Relaxed structures from a DFT study of interstitial N next to interstitial O in Si (Fd-3m)

They can include metastable forms, forms that only their symmetry keeps from distorting, and reference structures, such as a clean host or a free molecule. Many lattices were held, and may come from another functional. Learned potentials proposed many of the starting structures, and made any amorphous part.

A supercell with the defect (1 N, 1 O and 64 Si atoms, charge -1), relaxed in r2SCAN:
66
Lattice="10.8884 0 0 0 0 10.8885 0 -10.8885 0" pbc="T T T"
Si 0.593 -10.196 0.748
Si 8.845 -7.475 0.666
Si 3.381 -7.401 0.742
Si 0.683 -4.746 0.659
Si 6.076 -4.717 0.664
Si 8.765 -1.99 0.655
Si 6.154 -10.116 0.827
Si 3.369 -2.082 0.833
Si 7.479 -6.083 1.983
Si 10.169 -3.377 1.966
Si 4.739 -8.772 2.079
Si 10.162 -8.827 2.078
Si 2.008 -6.08 2.076
Si 4.715 -3.465 2.131
Si 1.997 -0.657 2.065
Si 7.512 -0.635 2.104
Si 3.396 -10.197 3.402
Si 0.668 -7.483 3.418
Si 6.146 -7.452 3.385
Si 8.857 -4.76 3.366
Si 0.65 -2.058 3.361
Si 6.13 -2.059 3.399
Si 8.879 -10.212 3.464
Si 3.385 -4.816 3.473
Si 7.529 -8.803 4.729
Si 1.977 -3.438 4.723
Si 7.509 -3.414 4.747
Si 4.774 -0.684 4.736
Si 2.043 -8.846 4.768
Si 4.777 -6.174 4.774
Si 10.199 -6.115 4.77
Si 10.257 -0.695 4.76
Si 6.187 -10.184 6.028
Si 3.368 -2.099 6.014
Si 0.701 -10.225 6.128
Si 3.414 -7.513 6.136
Si 8.857 -7.482 6.147
Si 6.165 -4.836 6.074
Si 8.922 -2.081 6.089
Si 0.661 -4.774 6.161
Si 4.744 -3.493 7.311
Si 7.593 -0.648 7.339
Si 4.84 -8.863 7.408
Si 2.05 -0.76 7.408
Si 10.23 -8.861 7.492
Si 2.057 -6.138 7.494
Si 7.508 -6.125 7.518
Si 10.191 -3.435 7.544
Si 6.081 -1.999 8.453
Si 3.776 -10.588 8.559
Si 8.842 -10.219 8.842
Si 6.122 -7.508 8.848
Si 3.425 -4.751 8.827
Si 0.734 -7.537 8.865
Si 8.755 -4.713 8.941
Si 0.696 -2.046 8.86
N 4.924 -0.863 9.086
O 3.139 -9.952 9.926
Si 7.479 -8.86 10.217
Si 4.762 -6.124 10.196
Si 10.224 -6.126 10.185
Si 2.088 -3.379 10.217
Si 7.217 -3.148 10.201
Si 10.205 -0.677 10.207
Si 2.016 -8.829 10.398
Si 5.251 -1.114 10.789

A supercell with the defect (1 N, 1 O and 64 Si atoms, charge -1), relaxed in HSE06:
66
Lattice="10.8884 0 0 0 0 10.8885 0 -10.8885 0" pbc="T T T"
Si 0.595 -10.197 0.746
Si 8.845 -7.475 0.666
Si 3.381 -7.399 0.744
Si 0.681 -4.744 0.661
Si 6.073 -4.716 0.661
Si 8.764 -1.986 0.655
Si 6.153 -10.114 0.831
Si 3.367 -2.081 0.834
Si 7.478 -6.081 1.981
Si 10.167 -3.375 1.967
Si 4.737 -8.771 2.083
Si 10.164 -8.827 2.076
Si 2.008 -6.078 2.077
Si 4.713 -3.466 2.129
Si 1.996 -0.658 2.066
Si 7.514 -0.63 2.105
Si 3.395 -10.199 3.404
Si 0.669 -7.484 3.418
Si 6.145 -7.45 3.384
Si 8.857 -4.761 3.366
Si 0.648 -2.058 3.362
Si 6.131 -2.059 3.393
Si 8.884 -10.211 3.465
Si 3.387 -4.817 3.475
Si 7.532 -8.8 4.726
Si 1.975 -3.441 4.721
Si 7.508 -3.414 4.745
Si 4.775 -0.687 4.733
Si 2.043 -8.847 4.769
Si 4.777 -6.175 4.777
Si 10.199 -6.116 4.769
Si 10.259 -0.696 4.764
Si 6.19 -10.185 6.019
Si 3.368 -2.103 6.011
Si 0.703 -10.225 6.132
Si 3.415 -7.518 6.139
Si 8.858 -7.483 6.148
Si 6.166 -4.838 6.075
Si 8.923 -2.084 6.088
Si 0.661 -4.776 6.161
Si 4.742 -3.497 7.309
Si 7.594 -0.648 7.334
Si 4.847 -8.87 7.404
Si 2.056 -0.764 7.408
Si 10.229 -8.862 7.494
Si 2.056 -6.141 7.494
Si 7.511 -6.124 7.52
Si 10.19 -3.439 7.544
Si 6.076 -1.995 8.443
Si 3.785 -10.594 8.561
Si 8.841 -10.221 8.842
Si 6.124 -7.51 8.846
Si 3.423 -4.754 8.827
Si 0.726 -7.532 8.869
Si 8.747 -4.705 8.946
Si 0.696 -2.05 8.858
N 4.931 -0.865 9.098
O 3.136 -9.932 9.905
Si 7.48 -8.862 10.219
Si 4.762 -6.126 10.194
Si 10.219 -6.119 10.186
Si 2.088 -3.38 10.218
Si 7.202 -3.131 10.208
Si 10.206 -0.678 10.205
Si 2.015 -8.825 10.398
Si 5.267 -1.128 10.8

A supercell with the defect (1 N, 1 O and 64 Si atoms, charge -1), relaxed in PBEsol:
66
Lattice="10.8884 0 0 0 0 10.8885 0 -10.8885 0" pbc="T T T"
Si 0.589 -10.196 0.747
Si 8.849 -7.471 0.663
Si 3.378 -7.39 0.743
Si 0.684 -4.746 0.652
Si 6.074 -4.718 0.667
Si 8.756 -1.983 0.656
Si 6.15 -10.104 0.82
Si 3.371 -2.083 0.832
Si 7.483 -6.081 1.979
Si 10.165 -3.377 1.953
Si 4.731 -8.767 2.076
Si 10.156 -8.826 2.08
Si 2.001 -6.073 2.081
Si 4.708 -3.471 2.137
Si 1.999 -0.652 2.06
Si 7.505 -0.626 2.103
Si 0.649 -2.061 3.346
Si 3.398 -10.198 3.402
Si 0.667 -7.486 3.419
Si 6.151 -7.454 3.378
Si 8.861 -4.758 3.364
Si 6.128 -2.059 3.392
Si 8.879 -10.215 3.471
Si 3.38 -4.818 3.487
Si 7.53 -8.799 4.732
Si 1.962 -3.435 4.724
Si 7.511 -3.41 4.741
Si 4.775 -0.687 4.736
Si 2.044 -8.847 4.767
Si 4.78 -6.183 4.773
Si 10.199 -6.115 4.77
Si 10.266 -0.7 4.757
Si 6.182 -10.184 6.028
Si 3.358 -2.092 6.013
Si 0.702 -10.225 6.128
Si 3.411 -7.515 6.138
Si 6.171 -4.842 6.063
Si 8.931 -2.087 6.085
Si 8.855 -7.478 6.151
Si 0.653 -4.773 6.168
Si 4.736 -3.504 7.292
Si 7.608 -0.639 7.329
Si 4.837 -8.862 7.413
Si 2.045 -0.757 7.42
Si 10.231 -8.861 7.488
Si 2.057 -6.135 7.492
Si 7.508 -6.119 7.522
Si 10.179 -3.445 7.556
Si 6.086 -2.005 8.417
Si 3.781 -10.591 8.57
Si 8.846 -10.218 8.844
Si 6.124 -7.506 8.845
Si 3.429 -4.751 8.826
Si 0.741 -7.542 8.862
Si 0.691 -2.054 8.862
Si 8.731 -4.703 8.967
N 4.937 -0.874 9.087
O 3.17 -9.964 9.968
Si 7.484 -8.855 10.213
Si 4.765 -6.124 10.194
Si 10.228 -6.126 10.177
Si 2.093 -3.379 10.215
Si 7.191 -3.126 10.212
Si 10.206 -0.68 10.208
Si 2.021 -8.83 10.402
Si 5.283 -1.138 10.795

A supercell with the defect (1 N, 1 O and 64 Si atoms, charge -1), relaxed in RPBE:
66
Lattice="10.8884 0 0 0 0 10.8885 0 -10.8885 0" pbc="T T T"
Si 0.586 -10.194 0.749
Si 8.846 -7.473 0.661
Si 3.378 -7.388 0.744
Si 0.682 -4.745 0.653
Si 6.074 -4.718 0.666
Si 8.763 -1.986 0.656
Si 6.15 -10.111 0.825
Si 3.37 -2.083 0.833
Si 7.481 -6.082 1.979
Si 10.169 -3.376 1.959
Si 4.732 -8.769 2.077
Si 10.155 -8.824 2.081
Si 2.001 -6.073 2.08
Si 4.71 -3.471 2.135
Si 1.999 -0.652 2.061
Si 7.51 -0.63 2.104
Si 3.397 -10.197 3.402
Si 0.665 -7.483 3.419
Si 6.149 -7.453 3.378
Si 8.86 -4.758 3.362
Si 0.652 -2.059 3.352
Si 6.129 -2.059 3.393
Si 8.88 -10.214 3.47
Si 3.381 -4.819 3.484
Si 7.53 -8.798 4.73
Si 1.967 -3.437 4.725
Si 7.51 -3.412 4.741
Si 4.774 -0.685 4.735
Si 2.042 -8.846 4.767
Si 4.779 -6.182 4.773
Si 10.198 -6.113 4.77
Si 10.265 -0.697 4.759
Si 6.185 -10.184 6.025
Si 3.363 -2.096 6.012
Si 0.702 -10.224 6.13
Si 3.411 -7.515 6.137
Si 6.172 -4.844 6.064
Si 8.931 -2.088 6.083
Si 8.856 -7.479 6.15
Si 0.656 -4.773 6.166
Si 4.74 -3.506 7.295
Si 7.607 -0.642 7.327
Si 4.84 -8.862 7.409
Si 2.047 -0.761 7.415
Si 10.229 -8.861 7.491
Si 2.057 -6.136 7.493
Si 7.51 -6.121 7.523
Si 10.182 -3.443 7.553
Si 6.093 -2.01 8.421
Si 3.781 -10.592 8.564
Si 8.844 -10.219 8.843
Si 6.123 -7.507 8.846
Si 3.427 -4.75 8.825
Si 0.732 -7.534 8.862
Si 0.692 -2.051 8.861
Si 8.734 -4.701 8.961
N 4.939 -0.876 9.089
O 3.156 -9.954 9.955
Si 7.479 -8.86 10.216
Si 4.763 -6.123 10.194
Si 10.222 -6.121 10.178
Si 2.091 -3.379 10.217
Si 7.197 -3.129 10.213
Si 10.205 -0.679 10.208
Si 2.008 -8.818 10.403
Si 5.289 -1.149 10.802
